Relaxed point defects in Ga3AlP4 (I-42m)

Each is one defect in a periodic cell, named by the atoms that it adds and removes. Nearby atoms may have rearranged, and its site needn't be the most stable one. Unless it was free, the lattice is the bulk crystal's, which may come from another functional.

Mn in place of one Al atom (Al5Ga18MnP24, charge +1, atomic moments summing to 3 μB), loosely relaxed in r2SCAN:
48
Lattice="2.7296 -8.1888 -5.4589 2.7296 8.1888 -5.4589 8.1888 -2.7296 5.4589" pbc="T T T"
Ga 5.47 -2.743 -8.184
Ga 8.189 -0.017 -8.154
Ga 5.442 2.72 -8.16
P 6.817 -4.121 -6.827
P 4.087 -1.4 -6.758
P 9.562 -1.376 -6.804
P 4.097 4.115 -6.819
P 6.838 1.38 -6.73
Al 5.454 -5.487 -5.461
Ga 8.196 -2.756 -5.491
Mn 5.456 -0.005 -5.493
Al 10.92 -0.013 -5.436
P 6.809 -6.835 -4.08
P 4.087 -4.129 -4.09
P 9.55 -4.112 -4.079
P 12.3 -1.383 -4.079
P 6.796 -1.346 -4.137
P 4.122 1.357 -4.143
P 9.565 1.383 -4.097
P 6.839 4.117 -4.085
P 4.093 6.832 -4.073
Ga 2.73 -0.023 -2.759
Ga 8.179 0.026 -2.759
Ga 5.482 2.729 -2.752
Ga 8.186 -5.479 -2.729
Ga 5.429 -2.731 -2.748
Ga 10.926 -2.741 -2.723
P 9.539 -6.854 -1.364
P 6.839 -4.075 -1.393
P 4.089 -1.361 -1.37
P 9.549 -1.364 -1.391
P 1.369 1.354 -1.387
P 6.816 1.363 -1.362
P 9.556 4.098 -1.355
Ga 10.878 -5.51 0.009
Ga 5.493 -5.404 0.012
Al 2.733 -2.719 0.014
Al 8.189 -2.718 -0.015
Ga 0.014 -0.008 -0.002
Ga 5.45 -0.002 -0.002
Ga 10.907 0.016 -0.046
Al 8.194 2.725 -0.01
P 9.544 -4.103 1.343
P 6.821 -1.364 1.349
P 9.552 1.354 1.377
Ga 8.186 -5.443 2.732
Ga 5.479 -2.72 2.734
Ga 8.18 -0.014 2.723

Cu in place of one Al atom (Al5CuGa18P24, charge -2), relaxed in r2SCAN:
48
Lattice="2.7296 -8.1888 -5.4589 2.7296 8.1888 -5.4589 8.1888 -2.7296 5.4589" pbc="T T T"
Ga 5.458 0.002 -10.91
Ga 5.408 -2.701 -8.152
Ga 8.153 0.04 -8.157
Ga 5.511 2.703 -8.16
P 6.818 -4.086 -6.825
P 9.541 -1.369 -6.82
P 4.146 -1.312 -6.77
P 6.778 1.316 -6.772
P 4.099 4.079 -6.816
Al 5.458 -5.444 -5.459
Ga 2.769 -2.697 -5.497
Cu 5.464 0.001 -5.461
Al 10.917 -0.015 -5.451
Ga 8.169 2.692 -5.505
Ga 8.147 -2.708 -5.417
Ga 2.755 2.691 -5.417
P 6.821 -6.83 -4.102
P 4.098 -4.084 -4.096
P 9.553 -4.096 -4.106
P 12.283 -1.372 -4.08
P 6.778 -1.316 -4.147
P 4.144 1.315 -4.15
P 9.548 1.354 -4.096
P 6.82 4.076 -4.106
P 4.089 6.82 -4.088
Ga 5.508 -2.699 -2.765
Ga 8.163 -0.054 -2.755
Ga 2.769 0.04 -2.763
Ga 5.405 2.701 -2.76
Ga 8.193 -5.462 -2.735
Ga 10.945 -2.78 -2.693
Ga 10.928 2.714 -2.733
Ga 8.168 5.451 -2.733
P 9.55 -6.831 -1.356
P 6.832 -4.098 -1.362
P 4.096 -1.371 -1.373
P 9.563 -1.371 -1.36
P 1.365 1.362 -1.364
P 6.821 1.36 -1.382
P 9.551 4.087 -1.365
Al 2.728 -2.728 0.001
Al 8.204 -2.74 -0.003
Ga 5.456 0.001 -0.015
Al 8.178 2.714 -0.002
P 9.565 -4.099 1.367
P 6.819 -1.374 1.357
P 9.551 1.359 1.359
Ga 8.184 0 2.729

Cu in place of one Al atom (Al5CuGa18P24, atomic moments summing to 1.3 μB), relaxed in r2SCAN:
48
Lattice="2.7296 -8.1888 -5.4589 2.7296 8.1888 -5.4589 8.1888 -2.7296 5.4589" pbc="T T T"
Ga 5.431 -2.723 -8.163
Ga 8.163 0.002 -8.139
Ga 5.468 2.703 -8.147
P 6.813 -4.107 -6.825
P 9.556 -1.375 -6.806
P 4.1 4.103 -6.814
P 4.115 -1.358 -6.749
P 6.806 1.345 -6.725
Al 5.457 -5.475 -5.456
Ga 8.166 -2.728 -5.464
Cu 5.447 -0.013 -5.501
Ga 2.747 2.716 -5.467
Al 10.92 -0.014 -5.438
P 4.149 1.335 -4.152
P 6.808 -6.84 -4.077
P 4.087 -4.116 -4.089
P 9.547 -4.1 -4.087
P 12.3 -1.383 -4.076
P 6.788 -1.314 -4.146
P 9.559 1.378 -4.099
P 6.835 4.102 -4.092
P 4.09 6.824 -4.07
Ga 5.457 -2.705 -2.774
Ga 2.757 0.007 -2.774
Ga 8.171 0.001 -2.763
Ga 5.451 2.715 -2.763
Ga 8.187 -5.472 -2.732
Ga 10.938 -2.763 -2.704
P 9.543 -6.85 -1.361
P 6.833 -4.077 -1.388
P 4.091 -1.362 -1.373
P 9.558 -1.363 -1.379
P 1.374 1.358 -1.383
P 6.815 1.364 -1.367
P 9.559 4.093 -1.357
Ga 10.908 -5.475 -0.022
Ga 5.465 -5.442 -0.023
Al 2.733 -2.722 0.012
Al 8.194 -2.723 -0.014
Ga 0.017 -0.007 0.001
Ga 5.449 -0.002 -0.005
Al 8.187 2.722 -0.008
P 9.555 -4.098 1.35
P 6.818 -1.369 1.352
P 9.556 1.353 1.369
Ga 8.194 -5.454 2.726
Ga 5.466 -2.73 2.732
Ga 8.183 -0.011 2.72

Cu in place of one Al atom (Al5CuGa18P24, charge +2), relaxed in r2SCAN:
48
Lattice="2.7296 -8.1888 -5.4589 2.7296 8.1888 -5.4589 8.1888 -2.7296 5.4589" pbc="T T T"
Ga 5.457 -2.734 -8.156
Ga 8.176 -0.02 -8.122
Ga 5.449 2.702 -8.136
P 6.82 -4.124 -6.814
P 9.567 -1.384 -6.786
P 4.096 4.119 -6.816
P 4.117 -1.372 -6.696
P 6.822 1.354 -6.675
Al 5.457 -5.502 -5.458
Ga 8.194 -2.759 -5.477
Cu 5.45 -0.003 -5.513
Al 10.926 -0.022 -5.428
P 6.784 -1.321 -4.177
P 4.134 1.347 -4.188
P 6.804 -6.849 -4.056
P 4.092 -4.134 -4.073
P 9.557 -4.116 -4.059
P 12.313 -1.395 -4.054
P 9.562 1.386 -4.1
P 6.835 4.121 -4.087
P 4.089 6.835 -4.049
Ga 5.439 -2.702 -2.786
Ga 2.746 -0.007 -2.806
Ga 8.156 0.026 -2.792
Ga 5.463 2.71 -2.792
Ga 8.186 -5.485 -2.728
Ga 10.933 -2.753 -2.698
P 9.544 -6.863 -1.354
P 6.839 -4.066 -1.399
P 9.544 -1.352 -1.39
P 4.084 -1.349 -1.387
P 1.375 1.349 -1.394
P 6.801 1.365 -1.366
P 9.563 4.099 -1.352
Ga 10.889 -5.506 -0.014
Ga 5.482 -5.404 -0.017
Al 2.732 -2.71 0.008
Al 8.182 -2.707 -0.024
Ga 0.024 -0.012 -0.002
Ga 5.443 -0.007 -0.01
Ga 10.91 0.015 -0.043
Al 8.192 2.722 -0.022
P 9.547 -4.102 1.331
P 6.814 -1.359 1.355
P 9.556 1.365 1.387
Ga 8.186 -5.438 2.715
Ga 5.48 -2.727 2.728
Ga 8.186 -0.015 2.715

Cu in place of one Al atom (Al5CuGa18P24, charge -1, atomic moments summing to 0.7 μB), relaxed in r2SCAN:
48
Lattice="2.7296 -8.1888 -5.4589 2.7296 8.1888 -5.4589 8.1888 -2.7296 5.4589" pbc="T T T"
Ga 5.42 -2.705 -8.171
Ga 8.158 0.039 -8.173
P 6.815 -4.085 -6.829
P 9.544 -1.357 -6.827
P 4.132 -1.328 -6.776
P 6.787 1.323 -6.774
P 4.105 4.077 -6.816
Al 5.458 -5.447 -5.461
Ga 2.753 -2.707 -5.498
Ga 8.142 -2.683 -5.455
Cu 5.459 0.001 -5.487
Al 10.917 -0.008 -5.452
Ga 2.774 2.678 -5.446
Al 5.455 5.452 -5.444
P 6.821 -6.828 -4.105
P 4.094 -4.087 -4.098
P 9.538 -4.081 -4.103
P 12.289 -1.37 -4.088
P 6.758 -1.299 -4.111
P 4.161 1.293 -4.108
P 9.549 1.36 -4.097
P 6.826 4.076 -4.099
P 4.088 6.825 -4.088
Ga 2.773 -5.483 -2.715
Ga 8.186 -5.461 -2.738
Ga 10.944 -2.765 -2.713
Ga 5.481 -2.709 -2.749
Ga 2.757 0.012 -2.743
Ga 8.172 -0.024 -2.745
Ga 5.436 2.709 -2.745
Ga 10.926 2.714 -2.733
Ga 8.174 5.449 -2.733
P 9.548 -6.831 -1.362
P 6.832 -4.095 -1.364
P 4.089 -1.38 -1.354
P 9.562 -1.378 -1.363
P 1.366 1.363 -1.366
P 6.824 1.361 -1.361
P 9.554 4.087 -1.364
Ga 5.442 -5.486 -0.043
Al 8.2 -2.74 0.002
Ga 0.002 -0.001 -0.001
Ga 5.455 -0.006 -0.007
Al 8.185 2.721 -0.002
P 9.564 -4.105 1.368
P 6.818 -1.375 1.36
P 9.564 1.344 1.36
Ga 8.184 -0.006 2.727

Cu in place of one Al atom (Al5CuGa18P24, charge +1, atomic moments summing to 0.6 μB), relaxed in r2SCAN:
48
Lattice="2.7296 -8.1888 -5.4589 2.7296 8.1888 -5.4589 8.1888 -2.7296 5.4589" pbc="T T T"
Ga 5.436 -2.726 -8.184
Ga 8.165 -0.003 -8.157
Ga 5.469 2.705 -8.17
P 6.811 -4.101 -6.827
P 4.127 -1.353 -6.752
P 9.558 -1.37 -6.809
P 4.109 4.099 -6.818
P 6.799 1.337 -6.722
Al 5.461 -5.478 -5.464
Ga 8.169 -2.721 -5.485
Cu 5.448 -0.016 -5.506
Ga 2.762 2.71 -5.487
Al 10.924 -0.009 -5.449
P 6.81 -6.84 -4.077
P 4.091 -4.112 -4.095
P 9.545 -4.096 -4.086
P 12.304 -1.385 -4.083
P 6.782 -1.302 -4.135
P 4.169 1.327 -4.14
P 9.563 1.379 -4.098
P 6.838 4.1 -4.088
P 4.088 6.827 -4.076
Ga 5.455 -2.709 -2.776
Ga 2.766 -0.002 -2.776
Ga 8.175 0.011 -2.766
Ga 5.464 2.718 -2.761
Ga 8.185 -5.47 -2.74
Ga 10.94 -2.758 -2.722
P 9.549 -6.845 -1.367
P 6.833 -4.08 -1.384
P 4.096 -1.365 -1.368
P 9.564 -1.367 -1.378
P 1.379 1.358 -1.389
P 6.817 1.365 -1.357
P 9.567 4.096 -1.362
Ga 10.91 -5.471 -0.036
Ga 5.461 -5.444 -0.028
Al 2.738 -2.726 0.009
Al 8.196 -2.724 -0.016
Ga 0.023 -0.006 -0.013
Ga 5.455 -0.007 -0.006
Al 8.196 2.727 -0.02
P 9.563 -4.1 1.35
P 6.821 -1.369 1.355
P 9.563 1.347 1.363
Ga 8.199 -5.453 2.716
Ga 5.472 -2.732 2.723
Ga 8.188 -0.011 2.712
